Relaxed surfaces of NdCo2Al (Pmma)

Miller indices refer to the conventional cell with roughly a = 5.1 Å, b = 4.0 Å, c = 7.2 Å. A slab's termination, or an adsorbate's site, needn't be the most stable one. Unless it was free, the lattice is the bulk crystal's, which may come from another functional.

A (001) slab (4 Al, 8 Co and 4 Nd atoms, net moment 8.2 μB), relaxed in RPBE:
16
Lattice="4.0322 0 0 0 5.1214 0 0 0 26.9307" pbc="T T F"
Al 2.016 1.28 7.822
Nd 0 3.841 7.769
Co 0 1.28 9.383
Co 2.016 2.601 9.922
Co 2.016 5.082 9.922
Co 0 3.841 10.589
Nd 0 1.28 12.109
Al 2.016 3.841 12.156
Al 2.016 1.28 14.775
Nd 0 3.841 14.821
Co 0 1.28 16.342
Co 2.016 0.04 17.008
Co 2.016 2.521 17.008
Co 0 3.841 17.548
Al 2.016 3.841 19.108
Nd 0 1.28 19.161

A (001) slab with H added as an adsorbate (8 Al, 16 Co, 1 H and 8 Nd atoms, net moment 16.7 μB), relaxed in RPBE with the first 20 atoms held:
33
Lattice="4.0322 5.1214 0 -4.0322 5.1214 0 0 0 26.9307" pbc="T T F"
Nd 0 3.841 6.519
Nd 0 8.962 6.519
Al -2.016 6.402 6.572
Al 2.016 6.402 6.572
Co 0 1.28 8.133
Co 0 6.402 8.133
Co -2.016 2.601 8.672
Co 2.016 2.601 8.672
Co -2.016 5.082 8.672
Co 2.016 5.082 8.672
Co 0 3.841 9.339
Co 0 8.962 9.339
Nd 0 1.28 10.859
Al -2.016 3.841 10.906
Al 2.016 3.841 10.906
Nd 0 6.402 10.859
Al -2.016 6.402 13.525
Al 2.016 6.402 13.525
Nd 0 3.841 13.571
Nd 0 8.962 13.571
Co -0.003 1.29 15.108
Co 0.003 6.411 15.108
Co -2.016 2.588 15.722
Co -2.016 5.143 15.718
Co -2.016 7.657 15.749
Co 2.016 5.176 15.752
Co -0.007 3.893 16.328
Co 0.007 9.015 16.328
Nd -0.053 1.342 17.937
Al -2.016 3.918 17.902
Al 2.016 3.851 17.853
Nd 0.053 6.463 17.937
H 2.016 7.532 18.921

A (001) slab with N added as an adsorbate (8 Al, 16 Co, 1 N and 8 Nd atoms, net moment 18.3 μB), relaxed in RPBE with the first 20 atoms held:
33
Lattice="4.0322 5.1214 0 -4.0322 5.1214 0 0 0 26.9307" pbc="T T F"
Nd 0 3.841 6.519
Nd 0 8.962 6.519
Al -2.016 6.402 6.572
Al 2.016 6.402 6.572
Co 0 1.28 8.133
Co 0 6.402 8.133
Co -2.016 2.601 8.672
Co 2.016 2.601 8.672
Co -2.016 5.082 8.672
Co 2.016 5.082 8.672
Co 0 3.841 9.339
Co 0 8.962 9.339
Nd 0 1.28 10.859
Al -2.016 3.841 10.906
Al 2.016 3.841 10.906
Nd 0 6.402 10.859
Al -2.016 6.402 13.525
Al 2.016 6.402 13.525
Nd 0 3.841 13.571
Nd 0 8.962 13.571
Co 0 1.235 15.12
Co 0 6.447 15.12
Co -1.991 5.156 15.79
Co 1.991 5.156 15.79
Co -2.041 7.648 15.79
Co 2.041 7.648 15.79
Co 0 3.841 16.303
Co 0 8.963 16.328
Nd 0 1.24 18.035
Al -2.099 3.841 18.026
Al 2.099 3.841 18.026
Nd 0 6.441 18.035
N 0 8.962 18.316

A (001) slab with N added as an adsorbate (8 Al, 16 Co, 1 N and 8 Nd atoms, net moment 17.5 μB), relaxed in RPBE with the first 20 atoms held:
33
Lattice="4.0322 5.1214 0 -4.0322 5.1214 0 0 0 26.9307" pbc="T T F"
Nd 0 3.841 6.519
Nd 0 8.962 6.519
Al -2.016 6.402 6.572
Al 2.016 6.402 6.572
Co 0 1.28 8.133
Co 0 6.402 8.133
Co -2.016 2.601 8.672
Co 2.016 2.601 8.672
Co -2.016 5.082 8.672
Co 2.016 5.082 8.672
Co 0 3.841 9.339
Co 0 8.962 9.339
Nd 0 1.28 10.859
Al -2.016 3.841 10.906
Al 2.016 3.841 10.906
Nd 0 6.402 10.859
Al -2.016 6.402 13.525
Al 2.016 6.402 13.525
Nd 0 3.841 13.571
Nd 0 8.962 13.571
Co -0.002 1.294 15.14
Co 0.002 6.415 15.14
Co 2.016 2.602 15.68
Co 2.016 7.663 15.718
Co -2.016 5.192 15.752
Co 2.016 5.163 15.79
Co -0.004 3.89 16.295
Co 0.004 9.011 16.295
Al -2.016 3.804 17.806
Al 2.016 3.818 17.928
Nd 0.105 1.364 18.112
Nd -0.105 6.485 18.112
N -2.016 7.391 18.927

A (001) slab (8 Al, 16 Co and 8 Nd atoms, net moment 16.3 μB), relaxed in RPBE with the first 20 atoms held:
32
Lattice="4.0322 5.1214 0 -4.0322 5.1214 0 0 0 26.9307" pbc="T T F"
Nd 0 3.841 6.519
Nd 0 8.962 6.519
Al -2.016 6.402 6.572
Al 2.016 6.402 6.572
Co 0 1.28 8.133
Co 0 6.402 8.133
Co -2.016 2.601 8.672
Co 2.016 2.601 8.672
Co -2.016 5.082 8.672
Co 2.016 5.082 8.672
Co 0 3.841 9.339
Co 0 8.962 9.339
Nd 0 1.28 10.859
Al -2.016 3.841 10.906
Al 2.016 3.841 10.906
Nd 0 6.402 10.859
Al -2.016 6.402 13.525
Al 2.016 6.402 13.525
Nd 0 3.841 13.571
Nd 0 8.962 13.571
Co 0 1.286 15.103
Co 0 6.407 15.103
Co -2.016 5.157 15.748
Co 2.016 5.157 15.749
Co -2.016 7.654 15.748
Co 2.016 7.654 15.747
Co 0 3.851 16.293
Co 0 8.973 16.293
Nd 0 1.286 17.916
Al -2.016 3.844 17.856
Al 2.016 3.844 17.858
Nd 0 6.408 17.916
